Relaxed structures from a DFT study of Co on In's site in In2O3 (Ia-3)

They can include metastable forms and reference structures, such as a clean host or a free molecule. Learned potentials proposed many of the starting structures, and made any amorphous part.

A periodic cell (CoIn63O96, charge +1, net moment 1 μB), relaxed in HSE06:
160
Lattice="-10.1395 0 10.1395 -10.1395 0 -10.1395 0 -10.1395 -10.1395" pbc="T T T"
O -8.962 -9.042 -16.773
O -11.713 -9 -16.321
In -10.136 -7.615 -15.55
In -7.604 -9.796 -15.21
O -13.646 -8.962 -14.112
O -9.023 -8.576 -14.015
O -11.256 -6.64 -14.016
O -6.263 -9.019 -13.651
In -14.869 -10.135 -12.685
In -4.728 -10.129 -12.684
In -12.675 -7.605 -12.675
In -7.603 -7.607 -12.673
In -10.48 -5.074 -12.664
O -11.337 -9.032 -11.72
O -8.945 -6.187 -11.703
O -8.581 -8.947 -11.26
O -14.094 -8.569 -11.334
O -3.96 -8.574 -11.326
O -6.19 -6.628 -11.333
O -11.251 -3.497 -11.28
O -11.703 -6.248 -11.238
In -10.14 -7.606 -10.484
In -12.676 -9.794 -10.147
In -2.567 -9.81 -10.115
In -7.623 -5.408 -10.134
In -12.644 -4.681 -10.103
In -15.214 -7.594 -9.8
In -5.081 -7.596 -9.797
In -10.177 -2.504 -9.751
O -6.636 -8.954 -9.03
O -16.781 -8.945 -9.024
O -11.262 -8.573 -8.952
O -3.503 -6.269 -9.019
O -13.636 -6.21 -9.028
O -8.642 -3.876 -9.012
O -1.129 -8.642 -8.946
O -9.043 -6.621 -8.934
O -11.875 -1.294 -8.856
O -13.925 -3.335 -8.846
O -14.02 -8.996 -8.574
O -3.886 -9.021 -8.556
O -16.387 -6.168 -8.577
O -6.274 -6.178 -8.573
O -9 -1.111 -8.566
O -11.434 -3.786 -8.405
In -15.555 -10.133 -7.606
In -17.745 -7.605 -7.605
In -12.671 -7.598 -7.61
In -7.605 -7.605 -7.605
In -2.539 -7.611 -7.6
In -4.727 -5.069 -7.602
In -14.82 -5.033 -7.636
In -9.81 -5.045 -7.574
Co -12.675 -2.535 -7.605
In -7.611 -2.53 -7.602
In -10.529 -0.037 -7.574
O -13.916 -1.284 -6.805
O -11.324 -6.188 -6.655
O -8.937 -9.031 -6.637
O -1.19 -6.214 -6.636
O -16.35 -3.959 -6.644
O -6.269 -3.949 -6.637
O -13.474 -3.776 -6.354
O -11.424 -1.735 -6.365
O -16.317 -8.56 -6.268
O -6.167 -8.589 -6.276
O -14.081 -6.568 -6.264
O -3.948 -6.636 -6.258
O -9.021 -3.485 -6.254
O -11.707 -8.941 -6.191
O -18.709 -6.264 -6.186
O -8.574 -6.256 -6.18
O -3.5 -3.877 -6.181
O -6.636 -1.188 -6.192
In -15.173 -2.566 -5.46
In -10.129 -7.613 -5.413
In -5.069 -2.532 -5.413
In -7.587 -9.802 -5.076
In -12.643 -5.4 -5.095
In -2.534 -5.415 -5.063
In -17.734 -4.729 -5.066
In -7.596 -4.727 -5.06
In -12.706 -0.389 -5.107
In -15.204 -7.587 -4.732
In -5.07 -7.604 -4.726
In -10.165 -2.567 -4.74
O -13.643 -8.936 -3.962
O -16.773 -6.264 -3.953
O -6.629 -6.263 -3.95
O -11.725 -3.886 -3.951
O -8.589 -1.206 -3.973
O -9.02 -8.581 -3.877
O -11.25 -6.636 -3.884
O -1.566 -3.88 -3.927
O -16.308 -3.507 -3.893
O -6.179 -3.503 -3.867
O -14.099 -1.574 -3.93
O -3.949 -1.567 -3.871
O -11.334 -1.128 -3.573
O -6.265 -9.022 -3.507
O -14.004 -6.167 -3.519
O -3.873 -6.178 -3.49
O -19.085 -3.954 -3.499
O -8.954 -3.96 -3.505
In -9.802 -0.006 -2.554
In -12.675 -7.605 -2.535
In -7.607 -7.603 -2.538
In -15.554 -5.07 -2.534
In -10.483 -5.08 -2.527
In -5.408 -5.064 -2.517
In -17.745 -2.535 -2.535
In -12.68 -2.538 -2.542
In -7.605 -2.535 -2.535
In -2.53 -2.532 -2.529
O -11.345 -9.042 -1.551
O -8.947 -6.19 -1.559
O -14.021 -3.948 -1.567
O -16.404 -1.116 -1.571
O -6.256 -1.11 -1.566
O -3.877 -3.942 -1.498
O -6.188 -6.634 -1.195
O -11.261 -3.503 -1.2
O -19.182 -1.563 -1.178
O -9.031 -1.567 -1.204
O -8.576 -8.945 -1.118
O -11.707 -6.273 -1.109
O -16.79 -3.872 -1.109
O -6.621 -3.864 -1.098
O -13.644 -1.19 -1.144
O -3.485 -1.184 -1.119
In -10.145 -7.623 -0.338
In -15.217 -2.534 -0.346
In -5.045 -2.504 -0.331
In -7.606 -5.414 -0.001
In -12.678 -4.727 0.001
In -17.755 -0.341 -0.005
In -7.614 -0.343 -0.011
In -10.141 -2.538 0.342
O -8.574 -3.882 1.121
O -11.71 -1.193 1.11
O -9.032 -6.65 1.197
O -14.099 -3.5 1.193
O -16.353 -1.566 1.189
O -6.189 -1.585 1.183
O -11.333 -3.959 1.569
O -8.941 -1.121 1.567
In -9.795 -5.077 2.535
In -12.675 -2.535 2.534
In -7.599 -2.54 2.531
In -10.483 -0.001 2.531
In -5.4 -0.025 2.503
O -14.016 -1.111 3.499
O -8.996 -3.504 3.88
O -11.251 -1.57 3.876
O -6.568 -1.194 3.941
In -12.671 -0.343 5.068
In -10.133 -2.536 5.415
O -8.56 -1.198 6.177
O -11.328 -1.122 6.635
In -9.796 0 7.603

A periodic cell (CoIn63O96, net moment 4 μB), relaxed in HSE06:
160
Lattice="-10.1395 0 10.1395 -10.1395 0 -10.1395 0 -10.1395 -10.1395" pbc="T T T"
In -10.518 -10.103 -17.776
O -8.981 -9.024 -16.78
O -11.817 -8.872 -16.428
In -10.174 -7.614 -15.589
In -7.618 -9.793 -15.21
O -13.636 -8.949 -14.086
O -9.038 -8.571 -14.028
O -11.253 -6.645 -14.032
O -6.267 -9.024 -13.642
In -9.799 -10.136 -12.677
In -4.727 -10.138 -12.667
In -12.676 -7.603 -12.675
In -7.606 -7.604 -12.674
In -10.484 -5.071 -12.681
O -11.334 -9.021 -11.703
O -8.944 -6.184 -11.706
O -8.571 -8.944 -11.255
O -14.094 -8.574 -11.331
O -3.959 -8.564 -11.316
O -6.173 -6.638 -11.32
O -11.704 -6.261 -11.262
O -11.255 -3.502 -11.334
In -10.136 -7.603 -10.484
In -12.676 -9.795 -10.138
In -2.554 -9.762 -10.109
In -7.593 -5.416 -10.138
In -12.673 -4.723 -10.141
In -15.212 -7.605 -9.794
In -5.037 -7.595 -9.76
In -10.139 -2.528 -9.796
O -16.778 -8.948 -9.02
O -6.616 -8.943 -9.022
O -13.641 -6.263 -9.026
O -8.569 -3.877 -9.024
O -11.712 -1.178 -9.031
O -11.254 -8.57 -8.945
O -1.185 -8.5 -8.91
O -9.009 -6.636 -8.947
O -3.394 -6.337 -8.92
O -14.09 -3.502 -8.947
O -14.018 -9.025 -8.569
O -16.403 -6.187 -8.572
O -6.23 -6.185 -8.568
O -11.33 -3.944 -8.572
O -8.954 -1.105 -8.575
O -3.833 -8.962 -8.5
In -5.395 -10.121 -7.598
In -17.751 -7.604 -7.605
In -12.675 -7.604 -7.604
In -7.599 -7.605 -7.604
Co -2.536 -7.604 -7.604
In -14.865 -5.069 -7.606
In -9.793 -5.068 -7.606
In -4.693 -5.105 -7.572
In -12.673 -2.529 -7.606
In -7.606 -2.535 -7.604
O -1.239 -6.247 -6.709
O -8.948 -9.022 -6.637
O -11.333 -6.184 -6.639
O -16.406 -3.957 -6.635
O -6.257 -3.964 -6.634
O -14.02 -1.124 -6.64
O -16.341 -8.573 -6.262
O -6.193 -8.569 -6.26
O -3.886 -6.709 -6.298
O -14.097 -6.639 -6.264
O -9.03 -3.497 -6.265
O -11.257 -1.522 -6.267
O -11.71 -8.946 -6.183
O -18.735 -6.266 -6.187
O -8.572 -6.261 -6.189
O -13.64 -3.876 -6.188
O -3.5 -3.891 -6.178
O -6.642 -1.193 -6.185
In -10.139 -7.604 -5.414
In -15.212 -2.536 -5.413
In -5.073 -2.541 -5.413
In -7.605 -9.797 -5.067
In -12.675 -5.414 -5.07
In -2.517 -5.447 -5.1
In -17.752 -4.73 -5.073
In -7.605 -4.724 -5.069
In -12.688 -0.319 -5.094
In -15.214 -7.606 -4.725
In -5.052 -7.611 -4.743
In -10.146 -2.521 -4.731
O -16.78 -6.265 -3.954
O -6.63 -6.267 -3.962
O -11.706 -3.869 -3.959
O -1.567 -3.887 -3.962
O -8.576 -1.193 -3.953
O -13.646 -8.948 -3.946
O -9.027 -8.573 -3.873
O -11.257 -6.635 -3.877
O -16.325 -3.508 -3.875
O -6.188 -3.502 -3.873
O -14.094 -1.564 -3.879
O -3.956 -1.567 -3.875
O -6.259 -9.023 -3.505
O -14.017 -6.188 -3.506
O -3.874 -6.188 -3.521
O -19.084 -3.955 -3.504
O -8.948 -3.95 -3.507
O -11.342 -1.101 -3.515
In -9.8 -10.136 -2.528
In -12.675 -7.606 -2.534
In -7.606 -7.604 -2.535
In -15.552 -5.073 -2.532
In -10.484 -5.065 -2.536
In -5.411 -5.072 -2.541
In -17.743 -2.534 -2.536
In -12.675 -2.535 -2.535
In -7.608 -2.535 -2.533
In -2.536 -2.535 -2.535
In -14.866 -0.004 -2.533
O -8.952 -6.186 -1.564
O -14.008 -3.968 -1.554
O -3.876 -3.954 -1.569
O -16.402 -1.119 -1.562
O -6.267 -1.114 -1.566
O -11.337 -9.021 -1.548
O -6.185 -6.636 -1.196
O -11.256 -3.505 -1.19
O -19.163 -1.567 -1.196
O -9.025 -1.561 -1.194
O -8.581 -8.942 -1.107
O -11.715 -6.259 -1.122
O -16.774 -3.876 -1.116
O -6.634 -3.875 -1.116
O -13.644 -1.2 -1.11
O -3.505 -1.182 -1.107
In -10.159 -7.598 -0.326
In -15.205 -2.548 -0.338
In -5.069 -2.531 -0.343
In -7.606 -5.412 -0.002
In -12.663 -4.75 0.025
In -17.745 -0.345 0
In -7.599 -0.34 0.003
In -10.138 -2.533 0.344
O -8.577 -3.879 1.117
O -11.711 -1.194 1.119
O -9.018 -6.64 1.19
O -14.093 -3.547 1.198
O -16.32 -1.572 1.196
O -6.179 -1.558 1.198
O -11.331 -3.945 1.571
O -8.945 -1.112 1.566
In -9.816 -5.088 2.529
In -12.678 -2.541 2.537
In -7.606 -2.535 2.535
In -15.558 -0.002 2.537
In -10.486 -0.001 2.537
O -14.02 -1.125 3.503
O -9.033 -3.511 3.872
O -11.26 -1.567 3.877
O -6.634 -1.19 3.954
In -12.677 -0.346 5.072
In -10.142 -2.538 5.414
O -8.577 -1.194 6.187
O -11.336 -1.115 6.639

A periodic cell (CoIn63O96, charge -1, net moment 3 μB), relaxed in HSE06:
160
Lattice="-10.1395 0 10.1395 -10.1395 0 -10.1395 0 -10.1395 -10.1395" pbc="T T T"
In -10.513 -10.127 -17.784
O -8.95 -9.03 -16.779
O -11.711 -8.945 -16.313
In -10.147 -7.614 -15.562
In -7.605 -9.794 -15.209
O -13.644 -8.948 -14.089
O -9.025 -8.572 -14.015
O -11.254 -6.637 -14.016
O -6.26 -9.03 -13.639
In -14.865 -10.138 -12.675
In -12.676 -7.603 -12.677
In -7.597 -7.609 -12.672
In -10.488 -5.067 -12.675
In -4.697 -10.127 -12.634
O -11.335 -9.024 -11.708
O -8.946 -6.185 -11.708
O -8.578 -8.947 -11.256
O -14.094 -8.571 -11.331
O -3.949 -8.578 -11.339
O -6.187 -6.636 -11.329
O -11.708 -6.267 -11.255
O -11.251 -3.508 -11.334
In -10.139 -7.602 -10.487
In -12.675 -9.792 -10.139
Co -2.535 -9.831 -10.139
In -7.6 -5.416 -10.136
In -12.675 -4.724 -10.139
In -15.211 -7.602 -9.792
In -5.037 -7.635 -9.807
In -10.165 -2.508 -9.791
O -16.772 -8.947 -9.023
O -6.65 -8.947 -9.027
O -13.642 -6.267 -9.023
O -3.506 -6.247 -9.025
O -8.579 -3.873 -9.027
O -11.714 -1.182 -9.035
O -11.255 -8.571 -8.948
O -1.122 -8.578 -8.939
O -9.027 -6.636 -8.946
O -14.099 -3.508 -8.944
O -14.014 -9.024 -8.571
O -3.877 -9.023 -8.583
O -16.403 -6.185 -8.57
O -6.261 -6.192 -8.576
O -11.339 -3.962 -8.574
O -8.937 -1.11 -8.572
In -10.484 -10.138 -7.603
In -5.393 -10.129 -7.62
In -17.752 -7.609 -7.606
In -12.674 -7.603 -7.601
In -7.6 -7.606 -7.609
In -2.539 -7.633 -7.639
In -14.862 -5.067 -7.603
In -9.798 -5.068 -7.609
In -4.725 -5.078 -7.608
In -12.674 -2.509 -7.628
In -7.609 -2.535 -7.608
O -8.948 -9.023 -6.637
O -11.333 -6.186 -6.634
O -1.197 -6.189 -6.642
O -16.404 -3.956 -6.634
O -6.263 -3.954 -6.638
O -14.018 -1.117 -6.626
O -16.325 -8.572 -6.263
O -6.189 -8.573 -6.261
O -14.096 -6.637 -6.262
O -3.951 -6.639 -6.265
O -9.023 -3.506 -6.263
O -11.254 -1.565 -6.262
O -11.705 -8.948 -6.189
O -18.714 -6.265 -6.183
O -8.573 -6.263 -6.187
O -13.637 -3.874 -6.188
O -3.504 -3.876 -6.188
O -6.637 -1.196 -6.185
In -10.141 -7.603 -5.409
In -15.206 -2.535 -5.416
In -5.068 -2.534 -5.41
In -7.605 -9.797 -5.069
In -12.678 -5.417 -5.062
In -2.532 -5.417 -5.077
In -17.745 -4.727 -5.069
In -7.605 -4.726 -5.069
In -12.67 -0.345 -5.072
In -15.202 -7.614 -4.716
In -5.069 -7.603 -4.73
In -10.142 -2.534 -4.729
O -13.639 -8.945 -3.966
O -16.775 -6.265 -3.955
O -6.637 -6.263 -3.951
O -11.706 -3.876 -3.951
O -1.573 -3.874 -3.95
O -8.573 -1.196 -3.954
O -9.021 -8.573 -3.878
O -11.259 -6.639 -3.874
O -16.325 -3.503 -3.875
O -6.187 -3.506 -3.876
O -14.093 -1.567 -3.872
O -3.956 -1.565 -3.877
O -6.262 -9.023 -3.502
O -14.013 -6.189 -3.497
O -3.877 -6.186 -3.505
O -19.085 -3.956 -3.505
O -8.947 -3.954 -3.501
O -11.333 -1.115 -3.499
In -9.817 -10.129 -2.519
In -12.672 -7.633 -2.499
In -7.61 -7.606 -2.53
In -15.552 -5.076 -2.533
In -10.485 -5.078 -2.531
In -5.412 -5.068 -2.53
In -17.749 -2.533 -2.535
In -12.673 -2.534 -2.534
In -7.601 -2.535 -2.531
In -2.536 -2.509 -2.511
In -9.794 0 -2.536
O -11.333 -9.023 -1.556
O -8.949 -6.192 -1.562
O -3.871 -3.962 -1.565
O -14.017 -3.949 -1.568
O -16.401 -1.117 -1.567
O -6.273 -1.11 -1.567
O -6.183 -6.636 -1.193
O -11.255 -3.495 -1.193
O -19.164 -1.568 -1.196
O -9.028 -1.566 -1.192
O -8.56 -8.947 -1.112
O -11.704 -6.247 -1.114
O -16.776 -3.875 -1.116
O -6.631 -3.873 -1.111
O -13.642 -1.19 -1.114
O -3.496 -1.182 -1.104
In -10.173 -7.635 -0.332
In -15.21 -2.534 -0.346
In -5.046 -2.508 -0.348
In -7.61 -5.416 -0.003
In -12.675 -4.723 0
In -17.748 -0.346 0
In -7.602 -0.346 0
In -10.139 -2.534 0.347
O -8.574 -3.875 1.117
O -11.707 -1.19 1.115
O -9.024 -6.636 1.19
O -14.095 -3.495 1.193
O -16.322 -1.566 1.193
O -6.185 -1.568 1.196
O -11.333 -3.949 1.568
O -8.949 -1.117 1.568
In -9.798 -5.076 2.533
In -12.677 -2.534 2.535
In -7.601 -2.533 2.536
In -15.556 0 2.537
O -14.016 -1.115 3.5
O -9.025 -3.503 3.876
O -11.256 -1.567 3.872
O -6.633 -1.191 3.952
In -12.679 -0.345 5.073
In -10.144 -2.535 5.417
O -8.578 -1.191 6.188
O -11.332 -1.117 6.627

A periodic cell (CoIn63O96, charge +1, net moment 1 μB), relaxed in DD-r2SCAN (23.2% exact exchange):
160
Lattice="-10.079 0 10.079 -10.079 0 -10.079 0 -10.079 -10.079" pbc="T T T"
O -8.905 -8.991 -16.672
O -11.642 -8.943 -16.22
In -10.075 -7.57 -15.455
In -7.557 -9.738 -15.117
O -13.564 -8.905 -14.029
O -8.971 -8.525 -13.928
O -11.185 -6.601 -13.928
O -6.227 -8.969 -13.568
In -14.782 -10.075 -12.609
In -4.699 -10.07 -12.606
In -12.599 -7.559 -12.598
In -7.557 -7.562 -12.596
In -10.416 -5.044 -12.588
O -11.272 -8.981 -11.648
O -8.89 -6.148 -11.632
O -14.013 -8.517 -11.268
O -3.938 -8.523 -11.259
O -6.15 -6.59 -11.266
O -8.529 -8.892 -11.189
O -11.634 -6.213 -11.167
O -11.181 -3.477 -11.215
In -10.079 -7.562 -10.419
In -2.549 -9.753 -10.054
In -12.601 -9.736 -10.085
In -7.577 -5.374 -10.073
In -12.567 -4.656 -10.042
In -5.049 -7.551 -9.738
In -15.123 -7.549 -9.741
In -10.116 -2.488 -9.695
O -16.681 -8.889 -8.973
O -6.596 -8.898 -8.977
O -13.556 -6.176 -8.976
O -3.482 -6.233 -8.967
O -8.59 -3.851 -8.962
O -1.117 -8.59 -8.889
O -11.192 -8.522 -8.895
O -8.992 -6.581 -8.877
O -13.848 -3.316 -8.792
O -11.803 -1.286 -8.808
O -3.859 -8.97 -8.503
O -13.935 -8.946 -8.522
O -16.293 -6.128 -8.524
O -6.238 -6.139 -8.52
O -8.943 -1.102 -8.515
O -11.365 -3.769 -8.355
In -15.461 -10.073 -7.56
In -17.639 -7.559 -7.559
In -12.598 -7.553 -7.563
In -7.56 -7.559 -7.559
In -2.522 -7.566 -7.554
In -14.735 -5.003 -7.591
In -4.699 -5.039 -7.555
Co -12.599 -2.52 -7.559
In -7.566 -2.516 -7.557
In -9.753 -5.015 -7.529
In -10.463 -0.036 -7.527
O -13.833 -1.271 -6.762
O -8.881 -8.98 -6.597
O -1.184 -6.173 -6.595
O -11.26 -6.149 -6.614
O -16.255 -3.937 -6.602
O -6.233 -3.928 -6.597
O -13.395 -3.753 -6.309
O -11.35 -1.724 -6.325
O -11.638 -8.885 -6.15
O -16.217 -8.509 -6.232
O -6.127 -8.537 -6.24
O -3.927 -6.597 -6.223
O -14.002 -6.529 -6.228
O -8.97 -3.464 -6.22
O -6.597 -1.184 -6.152
O -18.596 -6.23 -6.145
O -8.523 -6.221 -6.14
O -3.479 -3.851 -6.14
In -10.07 -7.567 -5.38
In -15.083 -2.552 -5.423
In -5.039 -2.516 -5.38
In -12.57 -5.366 -5.063
In -12.631 -0.384 -5.075
In -7.542 -9.744 -5.045
In -2.518 -5.382 -5.033
In -17.628 -4.702 -5.035
In -7.552 -4.699 -5.03
In -5.04 -7.557 -4.698
In -15.113 -7.542 -4.704
In -10.104 -2.549 -4.712
O -8.538 -1.201 -3.952
O -13.561 -8.881 -3.939
O -8.969 -8.529 -3.851
O -11.181 -6.596 -3.858
O -16.673 -6.229 -3.93
O -6.59 -6.227 -3.929
O -11.655 -3.859 -3.929
O -1.557 -3.856 -3.906
O -16.207 -3.485 -3.865
O -14.017 -1.563 -3.902
O -6.139 -3.481 -3.841
O -3.929 -1.559 -3.845
O -6.23 -8.97 -3.485
O -13.918 -6.127 -3.497
O -3.847 -6.138 -3.469
O -18.968 -3.934 -3.477
O -8.898 -3.938 -3.483
O -11.268 -1.117 -3.549
In -12.599 -7.559 -2.519
In -7.562 -7.557 -2.522
In -15.46 -5.04 -2.517
In -10.42 -5.049 -2.511
In -5.375 -5.034 -2.502
In -17.639 -2.52 -2.519
In -12.603 -2.521 -2.525
In -7.56 -2.52 -2.519
In -2.516 -2.518 -2.513
In -9.744 -0.006 -2.537
O -13.935 -3.927 -1.557
O -16.309 -1.106 -1.561
O -6.221 -1.101 -1.555
O -11.28 -8.992 -1.541
O -8.892 -6.15 -1.549
O -3.851 -3.923 -1.489
O -6.148 -6.594 -1.189
O -11.19 -3.481 -1.193
O -19.07 -1.554 -1.173
O -8.98 -1.558 -1.197
O -8.525 -8.889 -1.108
O -11.637 -6.238 -1.099
O -16.689 -3.847 -1.098
O -6.582 -3.839 -1.087
O -13.563 -1.184 -1.133
O -3.464 -1.181 -1.109
In -10.085 -7.577 -0.334
In -15.125 -2.518 -0.342
In -5.015 -2.491 -0.326
In -7.562 -5.38 0
In -12.602 -4.699 0.001
In -17.649 -0.337 -0.004
In -7.568 -0.341 -0.009
In -10.08 -2.523 0.341
O -8.522 -3.856 1.114
O -11.641 -1.189 1.102
O -8.981 -6.61 1.193
O -14.018 -3.478 1.189
O -16.252 -1.556 1.185
O -6.149 -1.575 1.181
O -11.268 -3.938 1.562
O -8.886 -1.111 1.559
In -9.737 -5.046 2.522
In -12.599 -2.52 2.52
In -7.553 -2.524 2.519
In -10.42 -0.001 2.517
In -5.366 -0.025 2.491
O -13.93 -1.101 3.479
O -8.946 -3.484 3.856
O -11.18 -1.561 3.851
O -6.529 -1.189 3.924
In -12.596 -0.341 5.039
In -10.073 -2.522 5.383
O -8.509 -1.193 6.139
O -11.263 -1.113 6.597
In -9.738 0 7.557

A periodic cell (CoIn63O96, net moment 4 μB), relaxed in DD-r2SCAN (23.2% exact exchange):
160
Lattice="-10.079 0 10.079 -10.079 0 -10.079 0 -10.079 -10.079" pbc="T T T"
In -10.454 -10.043 -17.671
O -8.924 -8.973 -16.679
O -11.748 -8.817 -16.328
In -10.114 -7.57 -15.494
In -7.573 -9.736 -15.119
O -13.554 -8.894 -14.004
O -8.988 -8.519 -13.942
O -11.183 -6.606 -13.946
O -6.232 -8.974 -13.56
In -9.741 -10.076 -12.601
In -4.7 -10.078 -12.59
In -12.6 -7.557 -12.598
In -7.56 -7.56 -12.598
In -10.42 -5.041 -12.606
O -11.268 -8.97 -11.633
O -8.888 -6.145 -11.636
O -14.012 -8.523 -11.265
O -3.937 -8.513 -11.25
O -6.132 -6.6 -11.254
O -11.184 -3.481 -11.268
O -8.52 -8.889 -11.185
O -11.634 -6.226 -11.191
In -10.076 -7.558 -10.42
In -12.6 -9.738 -10.077
In -7.547 -5.383 -10.077
In -12.597 -4.696 -10.08
In -2.539 -9.705 -10.048
In -15.121 -7.56 -9.736
In -5.006 -7.549 -9.702
In -10.078 -2.514 -9.738
O -16.678 -8.893 -8.968
O -6.576 -8.887 -8.971
O -13.559 -6.228 -8.975
O -8.518 -3.852 -8.973
O -11.641 -1.174 -8.98
O -11.183 -8.519 -8.889
O -1.175 -8.449 -8.855
O -8.958 -6.597 -8.891
O -3.372 -6.302 -8.868
O -14.009 -3.481 -8.89
O -13.932 -8.974 -8.517
O -16.307 -6.148 -8.52
O -6.196 -6.146 -8.517
O -11.265 -3.924 -8.52
O -8.898 -1.096 -8.523
O -3.808 -8.911 -8.448
In -5.362 -10.061 -7.552
In -17.645 -7.559 -7.558
In -12.599 -7.56 -7.559
In -7.554 -7.56 -7.559
Co -2.52 -7.56 -7.558
In -14.777 -5.039 -7.56
In -9.735 -5.038 -7.56
In -12.596 -2.514 -7.56
In -7.56 -2.52 -7.559
In -4.666 -5.076 -7.525
O -1.233 -6.208 -6.669
O -8.892 -8.971 -6.597
O -11.267 -6.145 -6.6
O -16.31 -3.937 -6.596
O -6.222 -3.944 -6.594
O -13.933 -1.116 -6.6
O -3.866 -6.67 -6.262
O -16.241 -8.522 -6.226
O -6.153 -8.518 -6.224
O -14.016 -6.6 -6.228
O -8.979 -3.476 -6.23
O -11.186 -1.513 -6.232
O -11.64 -8.891 -6.142
O -18.623 -6.232 -6.146
O -8.521 -6.226 -6.149
O -13.557 -3.851 -6.148
O -3.479 -3.866 -6.137
O -6.602 -1.189 -6.144
In -10.078 -7.559 -5.381
In -15.121 -2.522 -5.38
In -5.042 -2.526 -5.379
In -2.502 -5.414 -5.069
In -12.612 -0.316 -5.063
In -7.56 -9.739 -5.036
In -12.599 -5.381 -5.04
In -17.645 -4.703 -5.042
In -7.561 -4.697 -5.038
In -15.123 -7.561 -4.697
In -5.022 -7.565 -4.715
In -10.085 -2.506 -4.704
O -13.565 -8.893 -3.926
O -11.187 -6.596 -3.852
O -16.679 -6.23 -3.932
O -6.591 -6.232 -3.941
O -1.558 -3.863 -3.941
O -11.637 -3.844 -3.938
O -14.013 -1.555 -3.854
O -8.525 -1.189 -3.932
O -8.975 -8.522 -3.848
O -16.224 -3.488 -3.85
O -6.148 -3.482 -3.848
O -3.936 -1.559 -3.849
O -6.223 -8.972 -3.483
O -13.931 -6.149 -3.484
O -3.848 -6.148 -3.499
O -18.968 -3.934 -3.482
O -8.893 -3.93 -3.486
O -11.277 -1.092 -3.494
In -9.742 -10.076 -2.512
In -12.599 -7.562 -2.519
In -7.56 -7.56 -2.519
In -15.458 -5.043 -2.517
In -10.421 -5.035 -2.52
In -5.378 -5.043 -2.526
In -17.636 -2.52 -2.521
In -12.6 -2.52 -2.519
In -7.563 -2.52 -2.517
In -2.521 -2.52 -2.519
In -14.778 -0.005 -2.518
O -8.897 -6.147 -1.555
O -3.85 -3.934 -1.559
O -16.306 -1.11 -1.553
O -6.231 -1.106 -1.556
O -11.272 -8.972 -1.539
O -13.922 -3.948 -1.544
O -6.145 -6.597 -1.191
O -11.186 -3.485 -1.184
O -19.051 -1.558 -1.19
O -8.975 -1.552 -1.188
O -8.529 -8.887 -1.097
O -11.645 -6.225 -1.113
O -16.674 -3.851 -1.106
O -6.595 -3.851 -1.106
O -13.562 -1.196 -1.1
O -3.483 -1.177 -1.097
In -10.098 -7.554 -0.323
In -15.114 -2.534 -0.334
In -5.039 -2.517 -0.34
In -7.56 -5.38 -0.002
In -12.587 -4.724 0.025
In -17.638 -0.343 0
In -7.554 -0.337 0.004
In -10.078 -2.518 0.342
O -8.525 -3.854 1.108
O -11.642 -1.189 1.11
O -8.967 -6.601 1.186
O -14.013 -3.527 1.194
O -16.22 -1.564 1.192
O -6.138 -1.55 1.194
O -11.266 -3.924 1.562
O -8.889 -1.103 1.558
In -9.758 -5.058 2.514
In -12.603 -2.526 2.522
In -7.56 -2.52 2.52
In -15.464 -0.002 2.522
In -10.422 -0.001 2.522
O -13.934 -1.116 3.482
O -8.982 -3.49 3.847
O -11.19 -1.559 3.852
O -6.595 -1.186 3.933
In -12.602 -0.344 5.042
In -10.081 -2.523 5.381
O -8.525 -1.189 6.147
O -11.27 -1.106 6.6
